Relaxed structures from a DFT study of interstitial Ti in HfO2 (P21/c)

They can include metastable forms and reference structures, such as a clean host or a free molecule. Learned potentials proposed many of the starting structures, and made any amorphous part.

A periodic cell (Hf48O96Ti, charge -2), relaxed in HSE06:
145
Lattice="-4.2489 10.3633 -5.2169 4.2489 10.3633 5.2169 11.0918 -5.1816 -5.2374" pbc="T T T"
Hf 7.759 5.449 -8.97
O 6.186 6.548 -7.954
O 6.936 3.924 -7.874
O 6.653 9.048 -7.719
O 8.434 0.883 -7.058
O 3.4 6.033 -7.05
O 8.512 6.114 -7.067
O 8.489 11.242 -7.041
Hf 5.188 4.881 -6.811
Hf 5.104 10.162 -6.73
Hf 7.184 2.443 -6.385
Hf 2.223 7.528 -6.323
Hf 7.298 7.567 -6.305
O -1.145 8.611 -6.084
O 9.001 -1.715 -6.028
O 3.75 3.542 -5.984
O 8.996 3.498 -6.039
O 3.916 8.65 -6.036
O 9.018 8.66 -6.025
O 10.839 -3.88 -5.361
O 5.613 1.283 -5.413
O 10.837 6.424 -5.353
O 0.628 11.632 -5.354
O 10.939 11.61 -5.414
O 10.823 1.257 -5.348
O 5.773 6.438 -5.328
O 0.633 6.453 -5.336
O 5.778 11.652 -5.303
O 6.223 3.926 -5.103
O 1.12 9.121 -5.117
O 6.21 9.14 -5.115
O 8 1.716 -4.464
O 2.941 6.888 -4.432
O 8.067 6.884 -4.425
O 8.239 12.043 -4.415
O -2.16 12.145 -4.444
O 2.938 12.071 -4.42
Hf 9.986 13.193 -4.312
Hf 4.601 2.813 -4.152
Hf 9.721 2.797 -4.173
Hf 4.669 7.991 -4.152
Hf 9.76 -2.372 -4.139
Hf -0.452 8.007 -4.149
Hf 9.768 7.988 -4.147
Hf -0.448 13.18 -4.144
Hf 4.7 13.153 -4.091
Hf 6.875 0.222 -3.717
Hf 11.973 0.22 -3.705
Hf 1.74 5.407 -3.7
Hf 6.866 5.396 -3.709
Hf 11.966 5.38 -3.718
Hf 1.767 10.576 -3.695
Hf 11.977 10.601 -3.705
Hf 6.888 15.719 -3.66
Hf 6.858 10.66 -3.606
O -1.556 9.575 -3.48
O 8.588 -0.865 -3.412
O 3.451 4.318 -3.407
O 8.582 4.29 -3.408
O 3.449 9.455 -3.413
O 8.579 9.468 -3.405
O 8.599 14.566 -3.414
O 3.438 14.659 -3.423
O 5.309 1.333 -2.753
O 10.342 11.642 -2.765
O 10.413 1.339 -2.723
O 0.172 6.522 -2.727
O 5.301 6.5 -2.736
O 10.403 6.482 -2.729
O 5.099 11.632 -2.669
O 0.197 11.718 -2.738
O 5.309 16.884 -2.719
O 5.8 -1.337 -2.507
O 5.768 3.836 -2.511
O 10.909 3.832 -2.499
O 0.64 3.86 -2.479
O 0.671 9.018 -2.492
O 5.772 8.992 -2.516
O 10.932 8.961 -2.529
O 0.666 14.214 -2.501
O 5.653 14.285 -2.466
Ti 8.522 12.682 -2.351
O 2.494 0.852 -1.806
O 7.623 0.877 -1.822
O 7.596 6.005 -1.8
O 2.483 6.051 -1.81
O 12.737 6.052 -1.838
O 2.445 11.181 -1.772
O 2.483 16.409 -1.83
O 7.497 11.011 -1.619
Hf 4.24 -0.207 -1.545
Hf 9.336 4.945 -1.521
Hf -0.941 4.983 -1.522
Hf 4.216 4.972 -1.544
Hf 9.336 10.04 -1.538
Hf -0.915 10.146 -1.541
Hf 4.209 10.122 -1.514
Hf -0.89 15.323 -1.531
Hf 4.175 15.339 -1.503
Hf 1.333 2.396 -1.096
Hf 6.459 2.379 -1.087
Hf 11.594 2.388 -1.07
Hf 6.438 7.543 -1.101
Hf 11.555 7.519 -1.094
Hf 1.304 7.553 -1.087
Hf 1.31 12.723 -1.088
Hf 6.281 12.735 -1.079
Hf 1.368 17.943 -1.149
O 13.319 3.49 -0.877
O 8.18 3.446 -0.788
O 3.05 3.476 -0.823
O 8.206 8.506 -0.822
O 3.028 8.6 -0.808
O 3.02 13.799 -0.806
O 4.866 6.429 -0.133
O 9.998 6.409 -0.103
O 4.752 11.555 -0.041
O 0.393 19.577 -0.032
O 0.227 3.94 0.122
O 5.357 3.925 0.092
O 10.511 3.911 0.113
O 0.224 9.092 0.119
O 5.371 9.076 0.082
O 10.481 9.103 0.106
O 0.231 14.29 0.108
O 5.267 14.31 0.15
O 2.049 6.9 0.808
O 7.166 6.905 0.819
O 12.315 6.861 0.788
O 2.018 12.104 0.827
O 7.118 12.124 0.837
O 2.077 17.299 0.782
Hf 3.782 7.98 1.062
Hf 8.906 7.962 1.089
Hf 3.753 13.163 1.103
Hf 6.006 5.383 1.503
Hf 6.01 10.574 1.497
O 2.611 4.32 1.801
O 2.622 9.514 1.769
O 7.749 9.509 1.761
O 2.594 14.694 1.802
O 4.434 6.518 2.464
O 4.448 11.711 2.51
O 4.931 9.025 2.649
Hf 3.394 10.186 3.646

A periodic cell (Hf48O96Ti, charge -1, net moment 1 μB), relaxed in HSE06:
145
Lattice="-4.2489 10.3633 -5.2169 4.2489 10.3633 5.2169 11.0918 -5.1816 -5.2374" pbc="T T T"
Hf 7.789 5.389 -8.903
O 6.187 6.505 -7.963
O 6.677 3.856 -7.734
O 6.648 9.02 -7.738
O 8.477 11.247 -7.05
O 8.499 0.878 -7.049
O 3.367 6.041 -7.012
O 8.508 6.087 -7.039
Hf 5.106 4.974 -6.76
Hf 5.086 10.142 -6.755
Hf 7.352 2.397 -6.319
Hf 2.183 7.548 -6.296
Hf 7.325 7.559 -6.312
O 9.006 -1.715 -6.013
O 3.942 3.466 -6.033
O 9.075 3.466 -6.023
O -1.206 8.642 -6.019
O 3.909 8.625 -6.047
O 8.989 8.698 -6.013
O 10.843 -3.937 -5.368
O 5.73 6.44 -5.355
O 5.742 11.631 -5.356
O 10.85 11.64 -5.36
O 10.826 1.19 -5.328
O 5.768 1.266 -5.346
O 0.615 6.424 -5.324
O 0.637 11.607 -5.341
O 10.584 6.52 -5.2
O 6.248 3.939 -5.126
O 1.102 9.098 -5.088
O 6.209 9.132 -5.146
O 2.952 12.077 -4.457
O 8.053 1.733 -4.418
O 2.925 6.905 -4.403
O 7.965 6.985 -4.368
O -2.174 12.07 -4.435
O 8.06 12.107 -4.439
Hf 9.771 2.82 -4.157
Hf 4.668 7.979 -4.154
Hf 9.782 13.188 -4.158
Hf 9.774 -2.391 -4.144
Hf 4.68 2.805 -4.15
Hf -0.465 7.988 -4.123
Hf 9.739 8.033 -4.103
Hf -0.463 13.178 -4.141
Hf 4.65 13.171 -4.134
Hf 6.883 0.217 -3.701
Hf 11.968 0.201 -3.708
Hf 1.762 5.376 -3.706
Hf 6.876 5.408 -3.704
Hf 1.792 10.589 -3.708
Hf 6.889 10.588 -3.734
Hf 11.979 10.584 -3.715
Hf 6.861 15.759 -3.674
Hf 11.781 5.423 -3.572
O 3.533 9.52 -3.471
O 8.597 -0.871 -3.429
O 3.492 4.305 -3.445
O 8.597 4.343 -3.414
O -1.577 9.489 -3.377
O 8.608 9.578 -3.416
O 3.469 14.668 -3.41
O 8.596 14.678 -3.425
O 0.175 11.707 -2.755
O 5.372 11.724 -2.763
O 5.309 1.325 -2.732
O 10.419 1.335 -2.734
O 0.184 6.521 -2.722
O 5.283 6.496 -2.731
O 10.434 11.723 -2.741
O 5.297 16.884 -2.697
O 10.294 6.604 -2.602
O 5.891 8.978 -2.568
O 5.782 -1.334 -2.487
O 0.655 3.826 -2.516
O 5.793 3.832 -2.518
O 10.844 3.846 -2.456
O 10.913 9.066 -2.483
O 0.635 14.221 -2.52
O 5.775 14.225 -2.484
O 0.821 9.073 -2.407
O 2.657 11.36 -1.905
O 2.49 0.857 -1.823
O 7.617 0.864 -1.819
O 2.47 5.938 -1.807
O 7.568 6.012 -1.778
O 12.704 6.088 -1.798
O 7.616 11.236 -1.803
O 2.483 16.417 -1.807
Hf 4.359 10.159 -1.609
Hf 4.215 -0.218 -1.527
Hf -0.903 4.931 -1.525
Hf 4.23 4.949 -1.543
Hf 9.288 4.975 -1.48
Hf -0.769 10.219 -1.457
Hf 9.33 10.169 -1.522
Hf -0.899 15.333 -1.525
Hf 4.182 15.307 -1.508
Hf 1.324 2.364 -1.099
Hf 6.436 2.365 -1.101
Hf 11.552 2.373 -1.099
Hf 1.324 7.454 -1.081
Hf 6.435 7.556 -1.094
Hf 1.216 12.673 -1.057
Hf 6.472 12.759 -1.095
Hf 1.314 17.933 -1.098
Hf 11.517 7.584 -1.047
O 3.162 8.442 -0.95
O 3.056 3.43 -0.826
O 8.147 3.452 -0.804
O 13.272 3.481 -0.844
O 8.183 8.621 -0.82
O 3.002 13.821 -0.781
Ti 2.105 10.126 -0.359
O 4.879 6.409 -0.111
O 9.972 6.428 -0.057
O 4.961 11.651 -0.136
O 0.249 3.89 0.106
O 5.36 3.91 0.096
O 10.457 3.927 0.131
O 5.422 9.084 0.093
O 10.459 9.11 0.128
O 0.218 14.317 0.12
O 5.344 14.281 0.111
O 0.254 19.479 0.103
O 0.317 9.051 0.153
O 2.07 11.952 0.745
O 2.078 6.872 0.799
O 7.18 6.896 0.811
O 12.287 6.908 0.819
O 7.225 12.083 0.801
O 2.074 17.264 0.793
Hf 3.8 7.978 1.046
Hf 3.766 13.149 1.043
Hf 8.886 7.979 1.098
Hf 5.994 5.384 1.523
Hf 6.011 10.585 1.491
O 2.528 9.494 1.71
O 2.585 4.292 1.807
O 7.723 9.493 1.802
O 2.579 14.624 1.815
O 4.435 6.531 2.484
O 4.422 11.682 2.466
O 4.886 9.041 2.69
Hf 3.337 10.171 3.664

A periodic cell (Hf48O96Ti), relaxed in HSE06:
145
Lattice="-4.2489 10.3633 -5.2169 4.2489 10.3633 5.2169 11.0918 -5.1816 -5.2374" pbc="T T T"
Hf 7.768 5.395 -8.91
O 6.183 6.511 -7.955
O 6.672 3.857 -7.73
O 6.655 9.026 -7.747
O 8.482 11.247 -7.051
O 8.486 0.883 -7.03
O 3.358 6.03 -7.017
O 8.505 6.064 -7.03
Hf 5.09 4.965 -6.763
Hf 5.089 10.146 -6.768
Hf 7.333 2.397 -6.316
Hf 2.184 7.552 -6.311
Hf 7.322 7.561 -6.323
O 3.923 8.615 -6.071
O 9.019 -1.72 -6.028
O 3.914 3.442 -6.046
O 9.082 3.467 -6.029
O -1.206 8.645 -6.023
O 9.002 8.681 -6.028
O 10.848 -3.925 -5.351
O 5.738 6.431 -5.36
O 5.747 11.628 -5.362
O 10.849 11.638 -5.354
O 10.849 1.24 -5.343
O 5.757 1.265 -5.341
O 0.617 6.431 -5.325
O 0.629 11.611 -5.329
O 10.649 6.5 -5.239
O 6.22 9.126 -5.16
O 6.22 3.928 -5.124
O 1.11 9.106 -5.113
O 8.052 1.748 -4.412
O 2.935 6.901 -4.424
O 7.98 6.971 -4.382
O -2.172 12.081 -4.418
O 2.95 12.072 -4.449
O 8.06 12.107 -4.439
Hf 4.652 2.797 -4.151
Hf 9.771 2.811 -4.156
Hf 4.682 7.957 -4.186
Hf 9.781 13.184 -4.155
Hf 9.774 -2.38 -4.144
Hf -0.461 7.995 -4.129
Hf 9.741 8.023 -4.121
Hf -0.455 13.172 -4.131
Hf 4.653 13.17 -4.146
Hf 6.907 10.584 -3.75
Hf 6.877 0.219 -3.703
Hf 11.99 0.215 -3.717
Hf 1.767 5.396 -3.705
Hf 6.876 5.396 -3.711
Hf 1.783 10.58 -3.718
Hf 11.977 10.591 -3.708
Hf 6.866 15.761 -3.686
Hf 11.795 5.431 -3.579
O 3.521 9.49 -3.49
O 8.602 -0.851 -3.445
O 3.48 4.299 -3.435
O 8.615 4.349 -3.437
O -1.603 9.5 -3.389
O 8.62 9.57 -3.431
O 3.474 14.664 -3.411
O 8.6 14.683 -3.432
O 5.366 11.707 -2.766
O 5.294 1.328 -2.734
O 10.426 1.34 -2.746
O 0.192 6.519 -2.72
O 5.289 6.491 -2.738
O 0.205 11.684 -2.71
O 10.425 11.724 -2.731
O 5.298 16.881 -2.706
O 10.308 6.599 -2.626
O 5.891 8.96 -2.591
O 5.781 -1.332 -2.503
O 0.67 3.844 -2.504
O 5.788 3.829 -2.521
O 10.853 3.848 -2.484
O 0.738 9.037 -2.491
O 10.913 9.063 -2.493
O 0.649 14.204 -2.512
O 5.776 14.21 -2.492
O 2.657 11.318 -1.887
O 2.488 0.861 -1.82
O 7.609 0.861 -1.819
O 2.494 6.002 -1.814
O 7.575 6 -1.79
O 12.687 6.062 -1.775
O 7.595 11.215 -1.799
O 2.49 16.412 -1.804
Hf 4.379 10.132 -1.686
Hf 4.214 -0.216 -1.535
Hf -0.902 4.958 -1.516
Hf 4.229 4.952 -1.541
Hf 9.296 4.973 -1.49
Hf -0.81 10.194 -1.49
Hf 9.331 10.165 -1.526
Hf -0.892 15.334 -1.526
Hf 4.196 15.316 -1.515
Hf 1.329 2.372 -1.086
Hf 6.434 2.366 -1.101
Hf 11.556 2.377 -1.104
Hf 1.319 7.508 -1.108
Hf 6.451 7.543 -1.1
Hf 11.525 7.589 -1.053
Hf 6.441 12.743 -1.09
Hf 1.323 17.928 -1.09
Hf 1.261 12.707 -1.032
O 3.105 8.549 -0.911
O 3.055 3.444 -0.811
O 8.15 3.449 -0.813
O 13.273 3.473 -0.833
O 8.188 8.611 -0.832
O 3.018 13.827 -0.771
O 4.876 6.417 -0.114
O 9.975 6.429 -0.072
Ti 2.438 10.342 -0.102
O 4.797 11.598 -0.114
O 0.248 3.918 0.105
O 5.362 3.912 0.099
O 10.46 3.926 0.116
O 0.364 9.103 0.115
O 5.427 9.075 0.066
O 10.46 9.114 0.118
O 0.225 14.315 0.117
O 5.358 14.285 0.109
O 0.248 19.484 0.104
O 2.088 6.897 0.784
O 7.183 6.889 0.804
O 12.282 6.924 0.826
O 7.157 12.083 0.79
O 2.065 17.28 0.803
O 2.035 12.102 0.874
Hf 3.824 7.962 1.049
Hf 8.889 7.979 1.089
Hf 3.796 13.204 1.095
Hf 6.004 5.379 1.524
Hf 5.99 10.564 1.508
O 2.606 4.308 1.801
O 2.541 9.492 1.785
O 7.716 9.492 1.795
O 2.605 14.688 1.817
O 4.446 6.524 2.489
O 4.419 11.695 2.489
O 4.895 9.04 2.691
Hf 3.338 10.168 3.696

A periodic cell (Hf48O96Ti, charge +1, net moment 1 μB), relaxed in HSE06:
145
Lattice="-4.2489 10.3633 -5.2169 4.2489 10.3633 5.2169 11.0918 -5.1816 -5.2374" pbc="T T T"
Hf 7.725 5.402 -8.913
O 6.154 6.521 -7.949
O 6.62 3.857 -7.716
O 6.651 9.024 -7.729
O 8.461 0.84 -7.009
O 8.468 6.044 -7.036
O 3.314 6.058 -7.04
O 8.453 11.203 -7.017
Hf 5.086 10.153 -6.759
Hf 5.066 4.986 -6.746
Hf 7.306 2.388 -6.311
Hf 2.173 7.585 -6.316
Hf 7.292 7.557 -6.314
O 9.07 -1.757 -6.069
O 3.906 3.47 -6.043
O 9.036 3.456 -6.049
O 3.903 8.647 -6.039
O 9.023 8.606 -6.045
O -1.257 8.664 -6.019
O 10.854 6.423 -5.351
O 10.853 -3.936 -5.346
O 5.727 1.282 -5.331
O 10.857 1.258 -5.348
O 0.596 6.447 -5.336
O 5.719 6.443 -5.337
O 10.747 11.55 -5.267
O 0.634 11.628 -5.333
O 5.729 11.62 -5.343
O 6.215 3.941 -5.117
O 1.084 9.114 -5.132
O 6.212 9.106 -5.12
O 8.047 1.757 -4.423
O 2.915 6.917 -4.429
O 8.034 6.908 -4.419
O -2.186 12.074 -4.418
O 2.933 12.089 -4.419
O 8 12.12 -4.399
Hf 9.778 2.807 -4.153
Hf 9.764 7.976 -4.157
Hf 9.767 -2.372 -4.149
Hf 4.656 2.819 -4.148
Hf -0.468 7.986 -4.116
Hf 4.644 7.987 -4.148
Hf -0.479 13.155 -4.137
Hf 4.653 13.17 -4.143
Hf 9.711 13.171 -4.107
Hf 6.895 0.241 -3.716
Hf 11.984 0.21 -3.709
Hf 1.758 5.402 -3.701
Hf 6.873 5.396 -3.702
Hf 12.004 5.377 -3.722
Hf 11.97 10.544 -3.683
Hf 1.764 10.58 -3.696
Hf 6.862 10.572 -3.709
Hf 6.859 15.768 -3.705
O 8.617 -0.84 -3.451
O 8.609 9.524 -3.459
O 3.483 4.33 -3.426
O 8.602 4.319 -3.431
O -1.647 9.493 -3.419
O 3.477 9.493 -3.419
O 3.458 14.671 -3.407
O 8.568 14.709 -3.434
O 10.45 6.506 -2.752
O 10.419 1.339 -2.738
O 5.308 1.352 -2.721
O 0.188 6.519 -2.721
O 5.308 6.523 -2.72
O 0.189 11.689 -2.727
O 5.3 11.698 -2.726
O 10.415 11.71 -2.708
O 5.192 16.914 -2.725
O 5.843 -1.301 -2.55
O 0.678 3.847 -2.504
O 10.916 3.842 -2.519
O 5.789 3.856 -2.504
O 0.67 9.022 -2.511
O 5.79 9.026 -2.509
O 10.904 9.017 -2.543
O 0.67 14.192 -2.51
O 5.784 14.214 -2.514
O 2.52 0.874 -1.824
O 7.622 0.884 -1.819
O 12.751 6.017 -1.817
O 2.501 6.052 -1.812
O 7.625 6.052 -1.812
O 2.495 11.215 -1.805
O 7.61 11.229 -1.814
O 2.461 16.363 -1.739
Hf 9.345 4.961 -1.555
Hf 9.349 10.183 -1.568
Hf 4.273 -0.148 -1.545
Hf -0.884 4.973 -1.522
Hf 4.214 4.965 -1.534
Hf -0.895 10.149 -1.529
Hf 4.22 10.143 -1.53
Hf -0.917 15.304 -1.514
Hf 4.231 15.293 -1.51
Hf 1.325 2.375 -1.088
Hf 6.457 2.39 -1.093
Hf 11.551 2.372 -1.102
Hf 1.334 7.558 -1.082
Hf 6.446 7.559 -1.114
Hf 11.608 7.556 -1.144
Hf 1.323 12.726 -1.082
Hf 6.444 12.738 -1.101
O 8.192 8.638 -0.874
Hf 1.153 17.897 -0.922
O 13.294 3.428 -0.829
O 3.045 3.455 -0.812
O 8.164 3.471 -0.812
O 3.063 8.628 -0.801
O 3.049 13.797 -0.804
O 10.031 6.44 -0.159
O 4.894 6.431 -0.098
O 4.873 11.617 -0.115
O 10.572 9.177 0.016
O 0.249 3.925 0.113
O 5.344 3.917 0.103
O 10.465 3.936 0.095
O 0.259 9.102 0.107
O 5.382 9.098 0.105
O 0.251 14.263 0.101
O 5.354 14.291 0.102
O 0.196 19.468 0.146
O 2.075 6.898 0.809
O 7.235 6.881 0.788
O 12.274 6.935 0.795
O 2.072 12.075 0.812
O 7.178 12.111 0.791
Hf 9.074 8.012 0.909
O 2.035 17.27 0.86
Hf 3.805 7.959 1.085
Hf 3.783 13.171 1.087
Hf 5.954 5.329 1.531
Hf 5.996 10.616 1.496
O 7.766 9.545 1.726
O 2.605 4.298 1.805
O 2.664 9.487 1.81
O 2.617 14.679 1.8
O 4.384 6.483 2.536
O 4.443 11.694 2.501
Ti 7.238 7.773 2.602
O 5.035 8.994 2.711
Hf 3.368 10.14 3.691

A periodic cell (Hf48O96Ti, charge +3, net moment 1 μB), relaxed in HSE06:
145
Lattice="-4.2489 10.3633 -5.2169 4.2489 10.3633 5.2169 11.0918 -5.1816 -5.2374" pbc="T T T"
Hf 7.721 5.398 -8.906
O 6.138 6.522 -7.944
O 6.597 3.865 -7.715
O 6.652 9.023 -7.729
O 3.258 6.059 -7.052
O 8.467 0.848 -7.018
O 8.463 6.039 -7.046
O 8.449 11.202 -7.016
Hf 5.101 10.159 -6.754
Hf 5.057 5 -6.737
Hf 7.313 2.402 -6.316
Hf 2.189 7.606 -6.286
Hf 7.282 7.55 -6.313
O 9.086 -1.766 -6.082
O 9.04 3.464 -6.053
O -1.18 8.58 -6.125
O 3.899 3.474 -6.047
O 9.017 8.591 -6.046
O 3.901 8.659 -6.034
O 10.851 6.418 -5.35
O 10.849 -3.953 -5.342
O 5.74 1.286 -5.335
O 10.86 1.258 -5.347
O 0.602 6.429 -5.329
O 5.703 6.448 -5.333
O 0.646 11.647 -5.325
O 5.728 11.632 -5.341
O 10.735 11.557 -5.272
O 6.212 3.953 -5.12
O 1.061 9.132 -5.134
O 6.21 9.11 -5.119
O 8.055 1.781 -4.426
O 2.91 6.93 -4.421
O 8.025 6.907 -4.413
O -2.19 12.064 -4.424
O 2.937 12.105 -4.411
O 7.993 12.131 -4.395
Hf 4.663 2.822 -4.16
Hf 9.79 2.819 -4.156
Hf 9.759 7.969 -4.156
Hf 9.771 -2.372 -4.146
Hf -0.457 7.967 -4.111
Hf 4.648 7.994 -4.138
Hf -0.497 13.142 -4.139
Hf 4.654 13.179 -4.144
Hf 9.691 13.174 -4.095
Hf 11.975 0.21 -3.715
Hf 6.938 0.277 -3.708
Hf 1.759 5.394 -3.701
Hf 6.869 5.4 -3.691
Hf 12.007 5.367 -3.731
Hf 11.984 10.532 -3.678
Hf 1.771 10.588 -3.684
Hf 6.857 10.578 -3.712
Hf 6.877 15.76 -3.715
O 8.625 -0.833 -3.453
O -1.647 9.48 -3.452
O 8.606 9.524 -3.46
O 3.481 4.322 -3.435
O 8.6 4.328 -3.421
O 3.483 9.507 -3.416
O 3.451 14.698 -3.407
O 8.563 14.733 -3.448
O 10.419 1.343 -2.739
O 5.309 1.351 -2.721
O 0.184 6.517 -2.724
O 5.307 6.532 -2.712
O 10.46 6.504 -2.749
O 0.186 11.691 -2.725
O 5.304 11.718 -2.719
O 10.422 11.714 -2.719
O 5.05 17.025 -2.696
O 5.838 -1.289 -2.565
O 0.675 3.832 -2.507
O 10.922 3.845 -2.525
O 5.79 3.856 -2.506
O 0.671 9.018 -2.517
O 5.795 9.034 -2.501
O 10.908 9.017 -2.55
O 0.67 14.194 -2.511
O 5.771 14.251 -2.512
O 2.532 0.847 -1.822
O 7.628 0.893 -1.818
O 2.494 6.04 -1.814
O 12.758 6 -1.816
O 7.622 6.072 -1.772
O 2.492 11.22 -1.794
O 7.617 11.237 -1.825
O 2.456 16.414 -1.765
Hf 9.345 4.969 -1.564
Hf 9.354 10.214 -1.6
Hf 4.306 -0.08 -1.528
Hf -0.876 4.976 -1.522
Hf 4.204 4.958 -1.544
Hf -0.894 10.149 -1.54
Hf 4.215 10.151 -1.524
Hf -0.95 15.281 -1.521
Hf 4.232 15.266 -1.487
Hf 11.647 7.551 -1.177
Hf 1.322 2.369 -1.086
Hf 6.474 2.408 -1.09
Hf 11.551 2.376 -1.109
Hf 1.337 7.558 -1.086
Hf 6.424 7.58 -1.112
Hf 1.31 12.723 -1.073
Hf 6.444 12.734 -1.097
Hf 1.062 17.871 -0.915
O 3.042 3.44 -0.819
O 13.31 3.418 -0.83
O 8.166 3.485 -0.805
O 3.072 8.618 -0.808
O 8.202 8.659 -0.833
O 3.035 13.814 -0.797
O 4.909 6.414 -0.101
O 10.014 6.469 -0.15
O 4.877 11.619 -0.106
O 10.613 9.2 -0.006
O 0.253 3.917 0.112
O 5.333 3.902 0.095
O 10.469 3.954 0.089
O 0.267 9.102 0.099
O 5.376 9.106 0.108
O 0.241 14.271 0.095
O 5.356 14.273 0.103
O 0.215 19.441 0.144
O 2.079 6.893 0.807
O 12.251 6.956 0.791
Hf 9.198 8.077 0.839
O 2.068 12.08 0.82
O 7.206 12.057 0.781
O 2.03 17.269 0.808
O 7.133 6.982 0.904
Hf 3.796 7.953 1.077
Hf 3.785 13.159 1.094
Hf 5.918 5.271 1.512
Hf 6.002 10.6 1.496
O 2.605 4.297 1.804
O 7.764 9.424 1.787
O 2.682 9.49 1.804
O 2.624 14.682 1.797
O 4.405 6.473 2.544
O 4.465 11.662 2.498
Ti 7.411 7.678 2.638
O 5.049 8.932 2.723
Hf 3.368 10.135 3.69

A periodic cell (Hf48O96Ti, charge +4), relaxed in HSE06:
145
Lattice="-4.2489 10.3633 -5.2169 4.2489 10.3633 5.2169 11.0918 -5.1816 -5.2374" pbc="T T T"
Hf 7.718 5.404 -8.901
O 6.133 6.525 -7.939
O 6.592 3.869 -7.706
O 6.658 9.026 -7.73
O 3.243 6.064 -7.065
O 8.476 0.857 -7.032
O 8.464 6.04 -7.05
O 8.452 11.208 -7.022
Hf 5.118 10.171 -6.758
Hf 5.061 5 -6.724
Hf 7.324 2.409 -6.319
Hf 2.236 7.626 -6.263
Hf 7.283 7.551 -6.312
O -1.199 8.517 -6.169
O 9.098 -1.762 -6.091
O 9.04 3.473 -6.052
O 9.017 8.591 -6.053
O 3.892 3.477 -6.035
O 3.913 8.675 -6.022
O 10.864 1.261 -5.352
O 0.602 6.408 -5.362
O 10.844 6.42 -5.357
O 10.848 -3.949 -5.34
O 5.748 1.297 -5.34
O 5.696 6.453 -5.328
O 0.651 11.636 -5.326
O 5.728 11.642 -5.342
O 10.729 11.569 -5.28
O 6.211 3.96 -5.115
O 1.037 9.118 -5.149
O 6.215 9.116 -5.116
O 8.065 1.788 -4.43
O 2.913 6.935 -4.416
O 8.021 6.909 -4.413
O -2.189 12.062 -4.425
O 2.939 12.106 -4.409
O 7.991 12.137 -4.4
Hf 4.668 2.814 -4.159
Hf 9.796 2.825 -4.157
Hf 9.757 7.972 -4.163
Hf 9.78 -2.369 -4.148
Hf -0.465 7.952 -4.111
Hf 4.662 8 -4.123
Hf -0.497 13.139 -4.14
Hf 4.652 13.181 -4.145
Hf 9.69 13.171 -4.094
Hf 11.98 0.21 -3.721
Hf 6.959 0.291 -3.704
Hf 1.767 5.386 -3.696
Hf 6.869 5.403 -3.686
Hf 11.993 5.368 -3.741
Hf 11.999 10.534 -3.695
Hf 1.769 10.586 -3.684
Hf 6.856 10.585 -3.718
Hf 6.917 15.753 -3.736
O 8.629 -0.835 -3.452
O -1.649 9.471 -3.467
O 8.606 9.529 -3.468
O 3.479 4.31 -3.433
O 8.594 4.329 -3.411
O 3.482 9.507 -3.415
O 3.453 14.7 -3.371
O 8.577 14.738 -3.448
O 10.448 6.51 -2.751
O 5.306 1.334 -2.723
O 10.423 1.345 -2.743
O 0.189 6.515 -2.737
O 5.306 6.534 -2.702
O 0.187 11.693 -2.727
O 5.307 11.72 -2.712
O 10.435 11.72 -2.731
O 5.035 17.066 -2.705
O 5.849 -1.291 -2.586
O 10.913 9.021 -2.569
O 0.68 3.831 -2.505
O 5.789 3.85 -2.505
O 10.917 3.85 -2.527
O 0.671 9.017 -2.526
O 5.795 9.035 -2.491
O 0.68 14.203 -2.511
O 5.786 14.253 -2.503
O 2.536 0.817 -1.82
O 7.64 0.904 -1.822
O 2.496 6.036 -1.817
O 12.747 6.008 -1.832
O 7.624 6.094 -1.753
O 2.49 11.225 -1.796
O 7.635 11.252 -1.848
O 2.468 16.472 -1.778
Hf 9.34 4.974 -1.566
Hf 9.376 10.246 -1.637
Hf 4.312 -0.092 -1.535
Hf -0.871 4.982 -1.525
Hf 4.205 4.952 -1.544
Hf -0.893 10.149 -1.548
Hf 4.207 10.155 -1.52
Hf 4.267 15.183 -1.451
Hf -0.952 15.283 -1.523
Hf 11.667 7.56 -1.203
Hf 1.325 2.366 -1.084
Hf 6.475 2.406 -1.085
Hf 11.554 2.38 -1.116
Hf 1.341 7.561 -1.09
Hf 6.406 7.585 -1.101
Hf 1.296 12.72 -1.075
Hf 6.46 12.705 -1.084
Hf 1.018 17.918 -0.926
O 3.05 3.427 -0.825
O 13.307 3.423 -0.827
O 8.156 3.501 -0.789
O 3.078 8.616 -0.808
O 8.182 8.713 -0.826
O 3.027 13.814 -0.782
O 4.926 6.413 -0.094
O 10.008 6.491 -0.148
O 4.881 11.604 -0.092
O 10.639 9.232 -0.046
O 0.26 3.915 0.11
O 5.334 3.902 0.095
O 10.468 3.965 0.087
O 0.266 9.103 0.089
O 5.378 9.091 0.126
O 5.366 14.241 0.116
O 0.242 14.278 0.084
O 0.205 19.45 0.158
Hf 9.23 8.132 0.745
O 2.082 6.891 0.802
O 12.256 6.96 0.773
O 7.233 11.995 0.779
O 2.059 12.084 0.819
O 2.025 17.269 0.778
O 7.156 6.983 0.978
Hf 3.781 7.965 1.09
Hf 3.783 13.14 1.114
Hf 5.911 5.271 1.499
Hf 5.997 10.566 1.516
O 2.615 4.303 1.798
O 2.65 9.494 1.793
O 2.634 14.684 1.791
O 7.727 9.267 1.868
O 4.422 6.479 2.548
O 4.473 11.662 2.501
Ti 7.626 7.505 2.72
O 4.951 8.973 2.749
Hf 3.352 10.144 3.69
